Relaxed surfaces of Ca2AlO4 (I4/mmm)

Miller indices refer to the conventional cell with roughly a = 3.7 Å, c = 11.9 Å. A slab's termination, or an adsorbate's site, needn't be the most stable one. Unless it was free, the lattice is the bulk crystal's, which may come from another functional.

A (001) slab (2 Al, 4 Ca and 8 O atoms, net moment 2 μB), relaxed in RPBE:
14
Lattice="3.7839 0 0 0 3.7839 0 0 0 24.8736" pbc="T T F"
O 0 0 7.509
Ca 1.892 1.892 7.814
O 1.892 0 9.438
O 0 1.892 9.438
Al 0 0 9.456
Ca 1.892 1.892 11.171
O 0 0 11.398
O 1.892 1.892 13.476
Ca 0 0 13.703
O 1.892 0 15.436
O 0 1.892 15.436
Al 1.892 1.892 15.418
Ca 0 0 17.06
O 1.892 1.892 17.365

A (001) slab with N added as an adsorbate (4 Al, 8 Ca, 1 N and 16 O atoms, net moment 0.9 μB), relaxed in RPBE with the first 18 atoms held:
29
Lattice="3.7839 3.7839 0 -3.7839 3.7839 0 0 0 24.8736" pbc="T T F"
O 0 0 6.259
O 0 3.784 6.259
Ca -1.892 1.892 6.564
Ca 1.892 1.892 6.564
Al 0 0 8.206
O 0 1.892 8.188
O -1.892 3.784 8.188
Al 0 3.784 8.206
O 1.892 3.784 8.188
O 0 5.676 8.188
Ca -1.892 1.892 9.921
Ca 1.892 1.892 9.921
O 0 0 10.148
O 0 3.784 10.148
O -1.892 1.892 12.226
O 1.892 1.892 12.226
Ca 0 0 12.453
Ca 0 3.784 12.453
Al -1.892 1.892 14.166
O 0 1.892 14.185
Al 1.892 1.892 14.166
O -1.891 3.784 14.185
O 1.891 3.784 14.185
O 0 5.675 14.185
Ca 0 0 15.82
Ca 0 3.784 15.816
O -1.892 1.892 16.112
O 1.892 1.892 16.112
N 0 0 18.835

A (001) slab with N added as an adsorbate (4 Al, 8 Ca, 1 N and 16 O atoms, net moment 2.2 μB), relaxed in RPBE with the first 18 atoms held:
29
Lattice="3.7839 3.7839 0 -3.7839 3.7839 0 0 0 24.8736" pbc="T T F"
O 0 0 6.259
O 0 3.784 6.259
Ca -1.892 1.892 6.564
Ca 1.892 1.892 6.564
Al 0 0 8.206
O 0 1.892 8.188
O -1.892 3.784 8.188
Al 0 3.784 8.206
O 1.892 3.784 8.188
O 0 5.676 8.188
Ca -1.892 1.892 9.921
Ca 1.892 1.892 9.921
O 0 0 10.148
O 0 3.784 10.148
O -1.892 1.892 12.226
O 1.892 1.892 12.226
Ca 0 0 12.453
Ca 0 3.784 12.453
Al -1.888 1.891 14.027
Al 1.89 1.892 14.007
O -1.892 3.79 14.41
O 1.891 3.776 14.412
O -0.012 5.675 14.5
O 0.012 1.891 14.557
Ca 0.006 3.804 15.914
Ca 0.006 7.544 15.914
O -1.827 3.009 17.287
O 1.957 4.558 17.289
N 1.24 5.675 17.373

A (001) slab (2 Al, 4 Ca and 8 O atoms, net moment 2 μB), relaxed in r2SCAN:
14
Lattice="3.6987 0 0 0 3.6987 0 0 0 24.7065" pbc="T T F"
O 0 0 7.511
Ca 1.849 1.849 7.797
Al 0 0 9.422
O 1.849 0 9.408
O 0 1.849 9.408
Ca 1.849 1.849 11.102
O 0 0 11.33
O 1.849 1.849 13.377
Ca 0 0 13.605
O 1.849 0 15.299
O 0 1.849 15.299
Al 1.849 1.849 15.284
Ca 0 0 16.909
O 1.849 1.849 17.195

A (110) slab (4 Al, 8 Ca and 16 O atoms, net moment 4 μB), relaxed in r2SCAN:
28
Lattice="5.2307 0 0 -2.6153 5.8644 0 0 0 25.4814" pbc="T T F"
O 1.636 0 7.881
O -0.295 1.79 8.762
O 2.321 4.075 8.762
Al 0.078 0 8.884
Ca 2.594 1.806 8.986
Ca -0.021 4.058 8.986
O 1.323 0 10.149
O 3.908 0 10.066
O 2.697 1.937 11.387
O 0.081 3.928 11.387
Al 2.645 0 11.462
Ca 0.003 1.674 11.536
Ca 2.619 4.191 11.536
O 1.335 0 12.729
O 3.95 0 12.752
Ca 2.619 1.674 13.946
Ca 0.003 4.191 13.946
Al 0.03 0 14.019
O 0.081 1.937 14.095
O 2.697 3.928 14.095
O 3.938 0 15.332
O 1.293 0 15.416
Ca -0.021 1.806 16.496
Ca 2.594 4.058 16.496
Al 2.694 0 16.598
O 2.321 1.79 16.719
O -0.295 4.075 16.719
O 4.251 0 17.601

A (100) slab (6 Al, 12 Ca and 24 O atoms, net moment 6 μB), relaxed in r2SCAN:
42
Lattice="3.6987 0 0 0 11.7289 0 0 0 24.2667" pbc="T T F"
O 0 5.864 7.24
O 0 0 7.401
Al 1.849 5.864 7.572
Ca 1.849 1.696 7.748
O 1.849 4.032 7.694
O 1.849 7.697 7.694
Ca 1.849 10.032 7.748
Al 0 0 9.319
O 1.849 0 9.349
O 0 1.933 9.294
O 0 9.796 9.294
Ca 0 4.161 9.42
O 1.849 5.864 9.373
Ca 0 7.568 9.42
O 0 0 11.171
Ca 1.849 1.66 11.204
O 1.849 3.95 11.182
O 0 5.864 11.232
O 1.849 7.779 11.182
Ca 1.849 10.068 11.204
Al 1.849 5.864 11.26
Al 0 0 13.007
O 1.849 0 13.035
O 0 1.914 13.084
Ca 0 4.204 13.062
O 1.849 5.864 13.096
Ca 0 7.525 13.062
O 0 9.814 13.084
Ca 1.849 1.704 14.847
Ca 1.849 10.025 14.847
O 0 0 14.894
O 0 5.864 14.918
Al 1.849 5.864 14.948
O 1.849 3.932 14.972
O 1.849 7.797 14.972
Ca 0 4.168 16.519
Ca 0 7.561 16.519
O 0 1.833 16.572
O 0 9.896 16.572
Al 0 0 16.694
O 1.849 5.864 16.866
O 1.849 0 17.027

A (211) slab (7 Al, 14 Ca and 28 O atoms, net moment 7 μB), relaxed in r2SCAN with the first 19 atoms held:
49
Lattice="6.4212 0 0 -3.1957 7.6281 0 0 0 26.2519" pbc="T T F"
Ca -1.67 7.371 11.019
O 3.611 0.616 11.338
Al 5.356 1.347 11.605
O 3.758 5.161 11.605
O 0.68 2.078 11.872
Ca 2.765 2.952 12.19
O 2.693 7.405 12.424
Ca -0.604 4.23 12.657
O 1.48 5.104 12.976
O 4.823 2.021 13.243
Al 3.225 5.835 13.243
O -1.45 6.566 13.509
Ca 0.634 7.439 13.828
O 3.758 4.264 14.062
Ca 0.461 1.09 14.295
O 2.545 1.963 14.614
Al 4.291 2.694 14.88
O 2.693 6.508 14.88
O -0.385 3.425 15.147
O 5.622 1.151 7.321
Ca -0.59 6.14 7.965
O 1.387 6.976 8.286
O -1.063 3.941 8.396
Al 3.142 7.581 8.444
O 1.686 0.612 8.53
Ca 3.834 1.531 8.895
O 3.744 6 9.04
Ca 0.584 2.721 9.424
O 2.717 3.528 9.712
Al 4.305 4.483 9.919
O 5.931 0.694 10.012
O -0.349 5.202 10.171
Ca 1.723 6.095 10.59
O 4.841 2.921 10.77
Ca 1.716 4.314 15.288
O 4.779 1.097 15.705
Ca -1.719 5.594 15.785
O 0.331 6.447 16.372
O 3.747 3.3 16.529
Al 2.149 7.183 16.571
O 0.513 0.544 16.742
Ca 2.65 1.26 16.968
Ca -0.512 2.523 17.448
O 2.742 5.691 17.398
Al 3.304 4.161 17.99
O 4.287 0.086 18.128
O 1.69 3.376 18.223
Ca 0.548 5.445 18.505
O -1.46 4.322 18.599

A (001) slab (8 Al, 16 Ca and 32 O atoms, net moment 8 μB), relaxed in r2SCAN:
56
Lattice="5.2307 0 0 0 10.4614 0 0 0 24.7065" pbc="T T F"
O 2.873 2.842 7.485
O 0.252 4.998 7.487
O 2.365 8.064 7.487
O 4.984 10.224 7.486
Ca 5.18 2.639 7.804
Ca 2.55 5.2 7.803
Ca 0.056 7.867 7.804
Ca 2.686 10.422 7.801
O 1.325 1.301 9.142
O 3.914 6.535 9.15
O 1.24 3.912 9.349
O 3.855 3.925 9.324
O 3.994 9.145 9.35
O 1.379 9.153 9.327
Al 0.039 0.035 9.426
Al 2.609 2.567 9.424
Al 5.197 5.265 9.43
Al 2.627 7.798 9.427
O 3.944 1.303 9.475
O 1.295 6.532 9.48
Ca 0.023 2.613 11.106
Ca 2.587 5.22 11.103
Ca 5.211 7.845 11.106
Ca 2.65 10.45 11.103
O 2.484 2.684 11.282
O 5.024 5.143 11.289
O 2.752 7.919 11.285
O 0.212 10.377 11.287
O 2.827 0.076 13.367
O 0.137 2.535 13.369
O 2.408 5.31 13.365
O 5.1 7.769 13.371
Ca 2.596 2.609 13.548
Ca 2.639 7.84 13.548
Ca 0.035 0.003 13.55
Ca 5.202 5.234 13.551
Al 0.012 2.655 15.226
O 3.91 3.922 15.173
Al 2.582 5.188 15.224
Al 5.224 7.886 15.23
O 1.329 9.15 15.179
Al 2.654 10.418 15.227
O 1.379 1.308 15.304
O 3.994 1.3 15.327
O 1.24 6.529 15.33
O 3.855 6.541 15.305
O 1.299 3.919 15.504
O 3.94 9.152 15.512
Ca 2.672 2.586 16.849
Ca 0.071 0.031 16.853
Ca 5.165 5.254 16.85
Ca 2.564 7.814 16.85
O 2.368 0.23 17.168
O 4.98 2.39 17.166
O 2.867 5.456 17.166
O 0.257 7.612 17.169
